Relaxed point defects in Al2Si2O7 (C2/c)

Each is one defect in a periodic cell, named by the atoms that it adds and removes. Nearby atoms may have rearranged, and its site needn't be the most stable one. Unless it was free, the lattice is the bulk crystal's, which may come from another functional.

One interstitial P atom (Al16O56PSi16, charge +2, atomic moments summing to 0.6 μB), loosely relaxed in r2SCAN:
89
Lattice="-0.0106 -3.828 -8.7464 -6.9103 -7.656 0.0002 -10.3654 3.828 0.0003" pbc="T T T"
Al -11.658 -7.104 -8.569
Al -4.647 -6.995 -8.597
Al -1.368 -3.3 -8.588
Al -8.195 -3.241 -8.604
O -5.89 -7.998 -7.879
O -12.654 -8.291 -7.801
O -16.932 -6.972 -7.819
O -9.976 -6.931 -7.839
O -2.325 -4.538 -7.845
O -9.281 -4.336 -7.783
O -13.424 -3.198 -7.78
O -6.567 -3.131 -7.822
O -9.217 -9.637 -7.679
O -12.339 -5.632 -7.567
O -8.909 -1.745 -7.618
O -5.288 -5.479 -7.547
P -7.309 -7.905 -7.313
Si -9.307 -5.706 -7.006
Si -12.739 -1.984 -6.922
Si -5.861 -1.946 -6.922
O -7.639 -6.182 -6.78
O -14.609 -6.491 -6.556
O -11.249 -2.443 -6.454
Si -16.158 -6.732 -6.424
O -4.453 -2.526 -6.369
Si -13.161 -5.825 -6.156
Si -9.736 -2 -6.233
Si -2.935 -2.03 -6.166
Si -6.114 -5.629 -6.144
O -6.761 -1.709 -5.554
O -9.983 -5.616 -5.527
O -3.243 -5.629 -5.53
O -9.708 -0.461 -5.511
O -6.538 -9.573 -5.383
O -9.71 -8.295 -5.384
O -12.387 -6.97 -5.284
O -5.588 -6.926 -5.293
O -13.293 -4.489 -5.32
O -6.319 -4.355 -5.272
O -2.128 -3.177 -5.289
O -9.038 -3.063 -5.24
Al -10.723 -7.121 -4.562
Al -14.271 -3.285 -4.54
Al -7.367 -3.195 -4.52
Al -10.916 0.569 -4.42
Al -3.049 -4.437 -4.166
Al -6.416 -0.547 -4.186
Al -6.48 -8.219 -4.13
Al -9.908 -4.408 -4.147
O -7.56 -7.025 -3.484
O -8.24 -4.486 -3.452
O -11.71 -0.743 -3.482
O -4.755 -0.7 -3.477
O -7.542 0.617 -3.525
O -15.189 -4.499 -3.436
O -10.989 -3.253 -3.435
O -4.05 -3.246 -3.404
O -10.585 -5.894 -3.212
O -14.068 -2.07 -3.184
O -7.114 -2.008 -3.191
O -10.664 1.786 -3.145
Si -14.45 -5.724 -2.619
Si -7.536 -5.702 -2.59
Si -10.989 -1.923 -2.573
Si -4.085 -1.891 -2.578
O -9.505 -1.324 -2.283
O -12.958 -5.242 -2.233
O -6.04 -5.232 -2.185
O -2.612 -1.382 -2.145
Si -11.462 -5.708 -1.817
Si -4.553 -5.718 -1.772
Si -8.027 -1.845 -1.832
Si -1.137 -1.889 -1.736
O -8.371 -5.88 -1.174
O -11.827 -2.049 -1.164
O -4.95 -2.017 -1.178
O -8.402 1.766 -1.214
O -10.765 -4.491 -0.958
O -8.14 -3.2 -1.031
O -3.846 -4.517 -0.887
O -14.912 -3.229 -0.916
O -7.304 -0.683 -0.914
O -0.396 -0.667 -0.937
O -11.488 0.6 -0.887
O -4.558 0.63 -0.932
Al -16.002 -4.4 -0.281
Al -9.109 -4.43 -0.228
Al -12.527 -0.601 -0.174
Al -5.615 -0.521 -0.203

One interstitial P atom (Al16O56PSi16, charge +4, atomic moments summing to 0.6 μB), loosely relaxed in r2SCAN:
89
Lattice="-0.0106 -3.828 -8.7464 -6.9103 -7.656 0.0002 -10.3654 3.828 0.0003" pbc="T T T"
Al -8.055 -3.201 -8.711
Al -4.84 -7.098 -8.556
Al -11.669 -7 -8.524
O -6.189 -8.155 -7.896
O -9.936 -6.83 -7.881
O -2.511 -4.417 -7.897
O -6.412 -3.039 -7.931
O -12.756 -8.134 -7.796
O -13.544 -3.155 -7.819
O -8.952 -1.783 -7.718
O -16.76 -6.814 -7.601
O -5.427 -5.589 -7.578
O -9.287 -4.165 -7.61
O -12.306 -5.514 -7.522
O -8.493 -9.134 -7.44
P -6.901 -9.234 -7.178
Si -2.464 -5.742 -7.006
Si -5.729 -1.841 -6.996
Si -9.266 -5.721 -6.895
O -4.151 -2.241 -6.765
Si -9.769 -2.753 -6.689
O -11.312 -2.447 -6.68
O -7.753 -6.122 -6.585
Si -8.522 0.253 -6.462
O -14.639 -6 -6.294
Si -6.238 -5.686 -6.144
Si -13.056 -5.646 -6.052
Si -2.74 -1.869 -6.093
O -6.856 -9.222 -5.646
O -3.219 -5.567 -5.558
O -6.555 -1.764 -5.566
O -10.116 -5.542 -5.516
O -2.061 -3.146 -5.353
O -12.393 -6.932 -5.264
O -5.558 -6.925 -5.304
O -6.234 -4.342 -5.313
O -9.055 -3.103 -5.293
O -9.5 -0.294 -5.317
O -9.666 -8.206 -5.23
O -13.009 -4.327 -5.172
Al -14.231 -3.236 -4.565
Al -7.338 -3.22 -4.575
Al -10.761 -7.05 -4.524
Al -10.817 0.521 -4.534
Al -6.456 -8.132 -4.187
Al -2.988 -4.425 -4.179
Al -6.385 -0.566 -4.182
Al -9.921 -4.363 -4.115
O -15.138 -4.529 -3.511
O -8.239 -4.48 -3.478
O -11.653 -0.735 -3.514
O -7.491 0.58 -3.503
O -7.551 -7.035 -3.417
O -3.874 -3.16 -3.397
O -4.747 -0.652 -3.41
O -10.946 -3.25 -3.307
O -10.634 1.793 -3.278
O -10.575 -5.861 -3.166
O -14.109 -2.018 -3.197
O -7.122 -2.023 -3.227
Si -14.441 -5.745 -2.651
Si -7.581 -5.682 -2.578
Si -4.065 -1.856 -2.554
Si -10.975 -1.876 -2.526
O -6.112 -5.201 -2.125
O -9.486 -1.346 -2.115
O -12.961 -5.405 -2.047
O -2.574 -1.239 -2.04
Si -11.409 -5.684 -1.764
Si -4.614 -5.728 -1.796
Si -1.047 -1.958 -1.846
Si -7.976 -1.87 -1.829
O -8.484 1.74 -1.3
O -8.557 -5.913 -1.211
O -11.891 -2.017 -1.154
O -4.91 -2.031 -1.162
O -15.021 -3.265 -0.976
O -7.967 -3.227 -0.997
O -0.502 -0.695 -0.954
O -11.559 0.564 -0.985
O -7.237 -0.698 -0.897
O -4.219 0.57 -0.894
O -3.962 -4.563 -0.833
O -10.768 -4.502 -0.825
Al -2.313 0.101 -0.723
Al -9.202 3.223 -0.375
Al -9.071 -4.316 -0.268
Al -12.63 -0.573 -0.181
Al -5.521 -0.55 -0.176

One interstitial Fe atom (Al16FeO56Si16, charge +2, atomic moments summing to 3.9 μB), loosely relaxed in r2SCAN:
89
Lattice="-0.0106 -3.828 -8.7464 -6.9103 -7.656 0.0002 -10.3654 3.828 0.0003" pbc="T T T"
Al -11.663 -7.092 -8.569
Al -1.282 -3.316 -8.605
Al -8.207 -3.244 -8.59
Al -4.763 -7.094 -8.545
O -16.895 -6.983 -7.852
O -9.34 -4.359 -7.881
O -12.706 -8.261 -7.83
O -9.937 -6.957 -7.837
O -2.369 -4.402 -7.798
O -6.558 -3.15 -7.821
O -13.459 -3.137 -7.821
O -5.882 -8.261 -7.722
O -8.897 -9.423 -7.553
O -12.286 -5.595 -7.565
O -5.428 -5.587 -7.565
O -8.885 -1.77 -7.591
Si -16.092 -5.876 -6.971
Si -9.363 -5.653 -7.005
Si -12.741 -1.933 -6.953
Si -5.876 -1.927 -6.962
Fe -7.768 -8.005 -6.567
O -14.615 -6.31 -6.592
O -7.776 -6.089 -6.574
O -11.243 -2.406 -6.558
O -4.388 -2.454 -6.532
Si -13.131 -5.777 -6.158
Si -2.905 -2.043 -6.158
Si -9.739 -1.926 -6.182
Si -6.199 -5.639 -6.121
O -6.653 -9.421 -5.579
O -10.112 -5.602 -5.552
O -6.714 -1.741 -5.557
O -3.242 -5.608 -5.544
O -9.636 -8.265 -5.395
O -12.417 -6.983 -5.303
O -5.622 -6.94 -5.287
O -13.221 -4.445 -5.306
O -2.123 -3.169 -5.283
O -9.037 -3.132 -5.3
O -9.737 -0.565 -5.345
O -6.251 -4.345 -5.244
Al -10.76 -7.113 -4.561
Al -14.259 -3.269 -4.562
Al -7.378 -3.214 -4.544
Al -10.824 0.508 -4.531
Al -9.935 -4.392 -4.181
Al -6.442 -0.571 -4.191
Al -6.448 -8.239 -4.086
Al -3.02 -4.442 -4.15
O -7.564 -7.062 -3.466
O -15.155 -4.519 -3.458
O -8.262 -4.509 -3.453
O -11.705 -0.722 -3.454
O -4.749 -0.732 -3.504
O -7.499 0.606 -3.478
O -11.005 -3.252 -3.441
O -4.043 -3.26 -3.407
O -10.59 -5.902 -3.211
O -14.07 -2.078 -3.189
O -7.133 -2.043 -3.189
O -10.622 1.755 -3.221
Si -14.426 -5.729 -2.6
Si -7.55 -5.721 -2.597
Si -11 -1.922 -2.572
Si -4.077 -1.913 -2.568
O -6.055 -5.261 -2.185
O -12.946 -5.213 -2.209
O -9.499 -1.444 -2.183
O -2.589 -1.387 -2.187
Si -11.465 -5.727 -1.816
Si -4.558 -5.742 -1.783
Si -7.994 -1.898 -1.789
Si -1.11 -1.916 -1.799
O -8.398 -5.901 -1.174
O -11.862 -2.065 -1.17
O -4.939 -2.06 -1.162
O -8.385 1.763 -1.205
O -3.88 -4.551 -0.862
O -10.759 -4.517 -0.938
O -14.926 -3.247 -0.919
O -7.982 -3.242 -0.919
O -7.298 -0.695 -0.91
O -0.374 -0.714 -0.943
O -11.497 0.58 -0.945
O -4.573 0.602 -0.941
Al -9.104 -4.412 -0.299
Al -12.543 -0.577 -0.185
Al -5.623 -0.563 -0.203
Al -9.065 3.223 -0.224

One interstitial Fe atom (Al16FeO56Si16, charge +4, atomic moments summing to 3.9 μB), loosely relaxed in r2SCAN:
89
Lattice="-0.0106 -3.828 -8.7464 -6.9103 -7.656 0.0002 -10.3654 3.828 0.0003" pbc="T T T"
Al -4.766 -7.099 -8.583
Al -11.631 -7.029 -8.627
Al -1.304 -3.259 -8.466
O -12.765 -8.16 -7.99
O -13.427 -3.059 -7.951
O -9.963 -6.875 -7.917
O -5.783 -8.272 -7.807
O -2.494 -4.308 -7.777
O -6.441 -3.067 -7.788
O -16.907 -7.019 -7.747
O -9.024 -4.373 -7.703
O -12.323 -5.566 -7.598
O -5.469 -5.6 -7.605
O -8.813 -9.363 -7.528
O -8.897 -1.717 -7.418
Si -2.476 -5.68 -6.986
Si -5.693 -1.741 -7.046
Si -16.175 -5.78 -6.929
Si -9.251 -5.828 -6.906
O -7.775 -6.371 -6.57
Fe -7.778 -3.198 -6.579
O -11.329 -2.295 -6.587
O -4.265 -2.229 -6.557
O -14.677 -6.262 -6.536
Si -6.296 -5.851 -6.216
Si -13.178 -5.747 -6.183
Si -9.902 -1.784 -6.103
Si -2.759 -1.814 -6.13
O -6.696 -1.69 -5.735
O -3.307 -5.569 -5.565
O -6.685 -9.417 -5.526
O -10.091 -5.548 -5.538
O -6.505 -4.378 -5.457
O -13.169 -4.388 -5.354
O -9.099 -3.083 -5.369
O -9.661 -8.119 -5.298
O -12.457 -6.968 -5.32
O -5.591 -6.9 -5.205
O -2.198 -3.05 -5.186
O -9.799 -0.571 -5.114
Al -14.242 -3.286 -4.563
Al -10.809 -7.053 -4.546
Al -10.874 0.646 -4.523
Al -6.478 -0.596 -4.261
Al -6.44 -8.262 -4.154
Al -3.075 -4.391 -4.202
Al -9.824 -4.411 -4.139
Al -6.404 -3.811 -3.725
O -4.496 -3.336 -3.566
O -15.13 -4.564 -3.492
O -8.16 -4.623 -3.458
O -4.758 -0.744 -3.505
O -10.752 -3.119 -3.442
O -11.779 -0.632 -3.402
O -7.482 0.52 -3.382
O -7.553 -7.213 -3.331
O -10.61 -5.856 -3.183
O -7.049 -2.169 -3.248
O -14.049 -2.064 -3.212
O -10.558 1.737 -3.134
Si -14.448 -5.753 -2.582
Si -4.177 -1.982 -2.612
Si -10.984 -1.814 -2.592
Si -7.61 -5.863 -2.538
O -6.049 -5.154 -2.421
O -12.986 -5.195 -2.154
O -2.616 -1.913 -2.167
O -9.463 -1.264 -2.018
Si -7.912 -1.981 -1.859
Si -11.49 -5.705 -1.78
Si -4.545 -5.729 -1.825
Si -11.41 1.856 -1.743
O -5.05 -2.101 -1.224
O -11.836 -2.009 -1.208
O -8.517 1.708 -1.213
O -8.357 -5.929 -1.109
O -3.832 -4.511 -0.978
O -7.994 -3.318 -1.035
O -15.13 -3.216 -1
O -4.635 0.583 -0.953
O -10.724 -4.526 -0.917
O -7.37 -0.739 -0.949
O -0.469 -0.765 -0.809
O -11.075 0.494 -0.808
Al -9.125 0.081 -0.688
Al -9.056 -4.415 -0.191
Al -5.71 -0.577 -0.239
Al -12.518 -0.546 -0.191
Al -9.096 3.203 -0.147

One interstitial Fe atom (Al16FeO56Si16, atomic moments summing to 2.2 μB), loosely relaxed in r2SCAN:
89
Lattice="-0.0106 -3.828 -8.7464 -6.9103 -7.656 0.0002 -10.3654 3.828 0.0003" pbc="T T T"
Al -8.211 -10.921 -8.576
Al -11.806 -7.111 -8.64
Al -8.244 -3.319 -8.569
Al -4.765 -7.069 -8.517
O -12.866 -8.283 -7.908
O -10.223 -6.972 -7.892
O -9.215 -4.552 -7.86
O -16.9 -6.958 -7.848
O -2.333 -4.421 -7.78
O -6.579 -3.178 -7.817
O -13.46 -3.125 -7.818
O -5.852 -8.225 -7.733
O -12.44 -5.609 -7.626
O -8.924 -1.813 -7.6
O -8.93 -9.443 -7.544
O -5.421 -5.563 -7.522
Si -9.206 -5.923 -7.002
Si -16.163 -5.807 -6.952
Si -5.903 -1.924 -6.996
Si -12.719 -1.948 -6.941
Fe -7.898 -7.78 -6.681
O -14.69 -6.279 -6.55
O -11.236 -2.48 -6.565
O -4.393 -2.383 -6.598
Si -13.189 -5.775 -6.179
Si -9.745 -1.968 -6.173
Si -2.906 -1.989 -6.152
O -7.685 -5.859 -6.105
Si -6.105 -5.581 -6.008
O -10.145 -5.649 -5.591
O -6.73 -1.747 -5.585
O -6.661 -9.437 -5.545
O -3.192 -5.618 -5.521
O -9.743 -8.281 -5.31
O -12.487 -6.996 -5.331
O -13.194 -4.455 -5.293
O -8.996 -3.154 -5.319
O -2.158 -3.153 -5.286
O -9.792 -0.606 -5.348
O -5.508 -6.913 -5.234
O -5.978 -4.249 -5.146
Al -10.822 -7.082 -4.604
Al -7.325 -3.265 -4.567
Al -10.838 0.543 -4.559
Al -14.219 -3.288 -4.518
Al -6.466 -8.205 -4.16
Al -9.906 -4.436 -4.247
Al -3.042 -4.41 -4.157
Al -6.485 -0.58 -4.213
O -8.23 -4.552 -3.51
O -15.167 -4.544 -3.452
O -10.939 -3.243 -3.477
O -11.726 -0.714 -3.485
O -4.812 -0.707 -3.479
O -7.559 0.577 -3.486
O -7.499 -7.074 -3.355
O -4.01 -3.22 -3.358
O -10.617 -5.909 -3.23
O -14.089 -2.056 -3.176
O -7.17 -2.043 -3.233
O -10.653 1.771 -3.22
Si -14.471 -5.763 -2.597
Si -11.003 -1.907 -2.613
Si -7.558 -5.704 -2.55
Si -4.09 -1.861 -2.548
O -12.974 -5.27 -2.231
O -9.533 -1.335 -2.227
O -2.609 -1.32 -2.158
O -6.07 -5.203 -2.137
Si -11.477 -5.752 -1.827
Si -4.581 -5.719 -1.77
Si -8.046 -1.866 -1.845
Si -1.126 -1.874 -1.803
O -11.907 -2.055 -1.235
O -8.406 1.736 -1.186
O -8.426 -5.862 -1.147
O -8.118 -3.242 -1.07
O -4.946 -2.05 -1.14
O -10.811 -4.54 -0.964
O -7.292 -0.701 -0.96
O -11.532 0.607 -0.959
O -3.892 -4.531 -0.864
O -14.947 -3.247 -0.937
O -0.388 -0.705 -0.911
O -4.593 0.579 -0.944
Al -9.163 -4.317 -0.182
Al -12.561 -0.569 -0.208
Al -5.651 -0.574 -0.184
Al -9.079 3.222 -0.207

One interstitial Fe atom (Al16FeO56Si16, charge -2), loosely relaxed in r2SCAN:
89
Lattice="-0.0106 -3.828 -8.7464 -6.9103 -7.656 0.0002 -10.3654 3.828 0.0003" pbc="T T T"
Al -4.662 -7.064 -8.615
Al -11.673 -7.084 -8.536
Al -1.294 -3.268 -8.507
Al -8.224 -3.233 -8.531
Fe -6.828 -7.45 -7.97
O -6.559 -3.104 -7.855
O -12.668 -8.281 -7.768
O -10.032 -6.957 -7.816
O -2.299 -4.507 -7.799
O -9.299 -4.408 -7.828
O -13.412 -3.184 -7.753
O -16.948 -6.928 -7.747
O -9.113 -9.569 -7.585
O -12.368 -5.592 -7.549
O -5.18 -5.402 -7.539
O -8.899 -1.744 -7.523
Si -6.021 -9.237 -7.087
Si -9.327 -5.749 -6.977
Si -12.725 -1.968 -6.877
Si -5.837 -1.971 -6.926
O -7.828 -6.304 -6.684
O -14.81 -5.937 -6.621
O -11.222 -2.459 -6.481
O -4.406 -2.549 -6.46
Si -6.194 -5.953 -6.289
Si -13.301 -5.665 -6.157
Si -2.917 -2.007 -6.117
Si -9.738 -1.926 -6.11
O -6.694 -9.426 -5.458
O -10.138 -5.588 -5.548
O -3.169 -5.598 -5.453
O -6.458 -4.547 -5.461
O -6.696 -1.792 -5.527
O -9.884 -8.267 -5.349
O -12.594 -6.926 -5.301
O -9.019 -3.149 -5.275
O -13.181 -4.387 -5.199
O -2.13 -3.138 -5.229
O -9.75 -0.628 -5.203
O -5.539 -6.893 -5.082
Al -10.891 -7.056 -4.603
Al -7.332 -3.352 -4.581
Al -10.795 0.61 -4.55
Al -14.249 -3.221 -4.403
Al -9.937 -4.383 -4.179
Al -6.501 -0.574 -4.175
Al -6.457 -8.227 -4.141
Al -3.032 -4.415 -4.062
O -4.132 -3.159 -3.532
O -4.817 -0.647 -3.459
O -7.652 -7.139 -3.442
O -15.16 -4.536 -3.383
O -8.29 -4.55 -3.444
O -10.96 -3.198 -3.418
O -11.701 -0.653 -3.387
O -7.509 0.577 -3.345
O -10.659 -5.86 -3.226
O -7.146 -2.094 -3.202
O -14.058 -2.015 -3.071
O -10.551 1.744 -3.125
Si -7.56 -5.778 -2.61
Si -10.968 -1.861 -2.558
Si -4.067 -1.863 -2.612
Si -14.452 -5.716 -2.516
O -6.035 -5.309 -2.431
O -2.55 -1.452 -2.201
O -9.464 -1.366 -2.196
O -12.954 -5.211 -2.138
Si -11.449 -5.689 -1.782
Si -7.982 -1.873 -1.798
Si -1.042 -1.879 -1.742
Si -4.633 -5.567 -1.568
O -8.37 -5.896 -1.161
O -4.893 -1.979 -1.202
O -3.559 -4.32 -1.135
O -11.744 -2.032 -1.117
O -8.382 1.797 -1.109
O -10.721 -4.502 -0.919
O -14.862 -3.213 -0.889
O -8.046 -3.201 -0.908
O -7.271 -0.698 -0.894
O -0.348 -0.647 -0.901
O -4.531 0.635 -0.923
O -11.358 0.659 -0.812
Al -12.443 -0.537 -0.169
Al -5.579 -0.534 -0.182
O -5.51 -4.863 -0.094
Al -9.048 -4.441 -0.109
Al -15.975 -4.291 -0.097

One interstitial Fe atom (Al16FeO56Si16, charge -4, atomic moments summing to 1.8 μB), loosely relaxed in r2SCAN:
89
Lattice="-0.0106 -3.828 -8.7464 -6.9103 -7.656 0.0002 -10.3654 3.828 0.0003" pbc="T T T"
O -10.339 -4.017 -8.66
Al -8.704 -3.537 -8.728
Al -4.562 -7.074 -8.501
Al -11.536 -6.993 -8.506
Al -1.286 -3.272 -8.549
O -16.878 -6.943 -7.914
O -6.626 -3.056 -7.904
O -12.637 -8.192 -7.819
O -5.699 -8.215 -7.791
O -9.872 -6.967 -7.783
O -2.251 -4.46 -7.751
O -13.269 -3.154 -7.795
O -8.929 -9.475 -7.573
O -12.289 -5.597 -7.568
O -8.966 -1.764 -7.579
O -5.167 -5.484 -7.496
Si -5.818 -1.917 -7.052
Si -16.131 -5.779 -7.021
Si -12.683 -1.956 -6.867
O -4.353 -2.571 -6.811
O -14.651 -6.331 -6.657
Si -8.829 -6.089 -6.628
Fe -7.797 -4.185 -6.579
O -11.216 -2.429 -6.407
Si -13.193 -5.76 -6.214
Si -2.949 -2.012 -6.221
Si -9.721 -1.914 -6.129
O -8.052 -7.381 -5.994
Si -6.015 -5.312 -6
O -6.611 -9.504 -5.635
O -6.537 -1.777 -5.565
O -3.172 -5.674 -5.486
O -10.073 -5.741 -5.427
O -13.309 -4.436 -5.354
O -10.215 -8.466 -5.269
O -12.542 -6.924 -5.252
O -5.585 -6.81 -5.288
O -2.211 -3.18 -5.348
O -8.997 -3.122 -5.286
O -9.736 -0.558 -5.301
O -5.229 -4.304 -4.806
Al -6.953 -7.935 -4.73
Al -10.898 0.575 -4.608
Al -10.892 -7.073 -4.495
Al -6.892 -3.461 -4.527
Al -14.35 -3.3 -4.505
Al -9.808 -4.442 -4.189
Al -3.301 -4.359 -4.202
Al -6.517 -0.572 -4.199
O -11.738 -0.758 -3.567
O -15.174 -4.529 -3.466
O -10.955 -3.313 -3.481
O -7.602 0.558 -3.453
O -8.133 -4.505 -3.409
O -0.527 -1.876 -3.44
O -7.471 -7.012 -3.329
O -4.943 -0.588 -3.334
O -3.804 -3.018 -3.218
O -7.059 -2.133 -3.24
O -10.606 -5.886 -3.117
O -14.082 -2.061 -3.139
Si -11.009 -1.928 -2.685
Si -14.523 -5.727 -2.62
Si -7.471 -5.69 -2.485
Si -4.062 -1.674 -2.466
O -9.458 -1.497 -2.38
O -12.999 -5.283 -2.186
O -2.686 -0.822 -2.235
O -5.992 -5.211 -2.033
Si -1.277 -1.631 -2.009
Si -7.992 -1.973 -1.883
Si -11.498 -5.715 -1.743
Si -14.836 -1.899 -1.677
O -12.084 0.838 -1.387
O -11.759 -2.066 -1.22
O -8.48 1.706 -1.221
O -8.374 -5.867 -1.121
O -4.895 -2.008 -1.083
O -8.023 -3.287 -0.992
O -7.365 -0.752 -0.985
O -0.409 -0.689 -0.959
O -10.741 -4.521 -0.889
O -14.902 -3.298 -0.91
O -4.653 0.619 -0.863
O -14.11 -0.751 -0.799
Al -12.069 -0.42 -0.175
Al -9.095 3.183 -0.249
Al -9.076 -4.387 -0.138
Al -5.727 -0.563 -0.112

One interstitial Fe atom (Al16FeO56Si16, charge -3, atomic moments summing to 1 μB), loosely relaxed in r2SCAN:
89
Lattice="-0.0106 -3.828 -8.7464 -6.9103 -7.656 0.0002 -10.3654 3.828 0.0003" pbc="T T T"
Al -8.205 -10.886 -8.563
Al -11.57 -4.23 -8.617
Al -4.516 -7.111 -8.539
Al -11.547 -7.033 -8.451
O -9.779 -4.137 -8.243
O -16.877 -6.879 -7.917
O -6.713 -3.058 -7.915
O -12.703 -8.195 -7.812
O -5.733 -8.156 -7.792
O -2.28 -4.427 -7.794
O -13.209 -3.175 -7.819
O -9.899 -7.105 -7.685
O -8.96 -9.486 -7.585
O -8.912 -1.673 -7.637
O -12.134 -5.571 -7.453
O -5.113 -5.469 -7.516
Si -16.107 -5.722 -7.031
Si -5.858 -1.927 -7.044
Fe -7.965 -4.565 -6.876
Si -12.701 -1.922 -6.922
O -4.399 -2.614 -6.848
O -14.593 -6.238 -6.749
O -11.201 -2.423 -6.543
Si -8.905 -6.383 -6.44
Si -13.166 -5.724 -6.177
Si -2.989 -2.031 -6.233
Si -9.699 -1.936 -6.205
Si -6.113 -5.375 -6.108
O -8.155 -7.62 -5.723
O -6.504 -9.543 -5.597
O -6.637 -1.789 -5.595
O -3.166 -5.615 -5.52
O -5.618 -6.819 -5.357
O -10.151 -5.832 -5.368
O -9.011 -3.198 -5.392
O -10.411 -8.528 -5.294
O -13.271 -4.395 -5.314
O -2.167 -3.154 -5.349
O -9.739 -0.628 -5.306
O -12.614 -6.932 -5.212
O -5.587 -4.3 -4.918
Al -7.179 -3.437 -4.699
Al -6.831 -8.022 -4.582
Al -14.379 -3.234 -4.574
Al -10.832 0.581 -4.63
Al -10.982 -7.131 -4.443
Al -9.886 -4.475 -4.184
Al -3.106 -4.38 -4.171
Al -6.577 -0.599 -4.194
O -15.258 -4.497 -3.578
O -8.201 -4.549 -3.505
O -11.725 -0.729 -3.526
O -7.623 0.59 -3.453
O -10.874 -3.239 -3.405
O -0.472 -1.919 -3.395
O -7.418 -7.032 -3.262
O -3.868 -3.097 -3.306
O -7.193 -2.114 -3.282
O -4.983 -0.64 -3.299
O -14.113 -2.027 -3.203
O -10.667 -5.895 -3.098
Si -14.543 -5.652 -2.711
Si -10.957 -1.854 -2.605
Si -7.491 -5.66 -2.521
Si -4.102 -1.779 -2.498
O -9.462 -1.275 -2.339
O -13.037 -5.2 -2.241
O -2.67 -1.074 -2.15
O -6.044 -5.113 -2.083
Si -8.038 -1.896 -1.879
Si -1.177 -1.705 -1.932
Si -4.527 -5.635 -1.75
Si -11.563 -5.68 -1.745
O -8.487 1.848 -1.298
O -11.565 0.747 -1.165
O -8.401 -5.828 -1.148
O -11.59 -1.97 -1.075
O -4.929 -2.046 -1.107
O -14.928 -3.216 -0.997
O -8.168 -3.229 -1.035
O -10.803 -4.508 -0.875
O -3.811 -4.51 -0.896
O -7.335 -0.725 -0.943
O -0.409 -0.628 -0.945
O -4.715 0.652 -0.876
Al -16.015 -4.331 -0.27
Al -9.117 -4.404 -0.166
Al -5.671 -0.598 -0.135
Al -8.396 0.617 -0.035

One interstitial Fe atom (Al16FeO56Si16, charge -1, atomic moments summing to 2.9 μB), loosely relaxed in r2SCAN:
89
Lattice="-0.0106 -3.828 -8.7464 -6.9103 -7.656 0.0002 -10.3654 3.828 0.0003" pbc="T T T"
Al -11.686 -7.071 -8.57
Al -8.255 -3.354 -8.577
Al -1.306 -3.281 -8.578
Al -4.784 -7.078 -8.496
O -9.341 -4.543 -7.957
O -12.842 -8.202 -7.896
O -16.895 -6.983 -7.878
O -6.549 -3.105 -7.947
O -10.076 -6.994 -7.833
O -2.346 -4.437 -7.791
O -13.468 -3.148 -7.825
O -5.853 -8.272 -7.726
O -8.872 -9.43 -7.563
O -12.396 -5.599 -7.589
O -8.908 -1.823 -7.577
O -5.43 -5.554 -7.533
Si -5.888 -1.893 -7.064
Si -12.733 -1.966 -6.953
Si -16.172 -5.861 -6.944
Si -9.035 -5.776 -6.912
O -4.368 -2.328 -6.691
O -11.241 -2.478 -6.603
Fe -7.599 -7.569 -6.529
O -14.694 -6.316 -6.538
Si -13.185 -5.812 -6.168
Si -9.776 -1.93 -6.16
Si -2.892 -1.948 -6.2
O -7.655 -4.697 -6.085
Si -6.222 -5.571 -6.028
O -6.733 -9.428 -5.58
O -10.088 -5.603 -5.551
O -6.689 -1.83 -5.63
O -3.189 -5.69 -5.535
O -9.873 -0.511 -5.434
O -9.705 -8.281 -5.305
O -12.463 -7.033 -5.339
O -5.56 -6.98 -5.251
O -13.222 -4.501 -5.275
O -2.257 -3.17 -5.32
O -9.114 -2.997 -5.145
O -5.634 -4.405 -4.973
Al -7.274 -3.443 -4.725
Al -10.786 -7.067 -4.615
Al -10.965 0.521 -4.567
Al -14.262 -3.318 -4.538
Al -9.925 -4.387 -4.2
Al -3.249 -4.428 -4.231
Al -6.466 -0.672 -4.223
Al -6.48 -8.237 -4.15
O -15.187 -4.613 -3.462
O -8.239 -4.569 -3.488
O -11.803 -0.758 -3.527
O -4.793 -0.725 -3.494
O -7.522 0.519 -3.493
O -7.49 -7.078 -3.355
O -11.066 -3.31 -3.408
O -7.14 -2.136 -3.278
O -10.622 -5.912 -3.216
O -3.932 -3.212 -3.239
O -14.15 -2.09 -3.185
O -10.712 1.757 -3.242
Si -14.472 -5.821 -2.602
Si -11.053 -1.919 -2.632
Si -7.566 -5.713 -2.539
Si -4.074 -1.831 -2.513
O -9.532 -1.418 -2.315
O -12.992 -5.31 -2.201
O -6.093 -5.226 -2.069
O -2.612 -1.24 -2.123
Si -8.035 -1.931 -1.9
Si -11.481 -5.761 -1.817
Si -4.597 -5.753 -1.756
Si -1.155 -1.871 -1.808
O -8.453 -5.899 -1.157
O -11.874 -2.048 -1.196
O -8.437 1.685 -1.201
O -4.94 -2.059 -1.124
O -14.953 -3.301 -0.958
O -8.106 -3.272 -1.048
O -7.307 -0.753 -0.982
O -4.571 0.544 -0.973
O -11.585 0.602 -0.993
O -10.811 -4.562 -0.923
O -0.384 -0.73 -0.912
O -3.906 -4.583 -0.829
Al -9.159 -4.353 -0.185
Al -12.568 -0.588 -0.202
Al -5.657 -0.586 -0.203
Al -9.079 3.182 -0.212
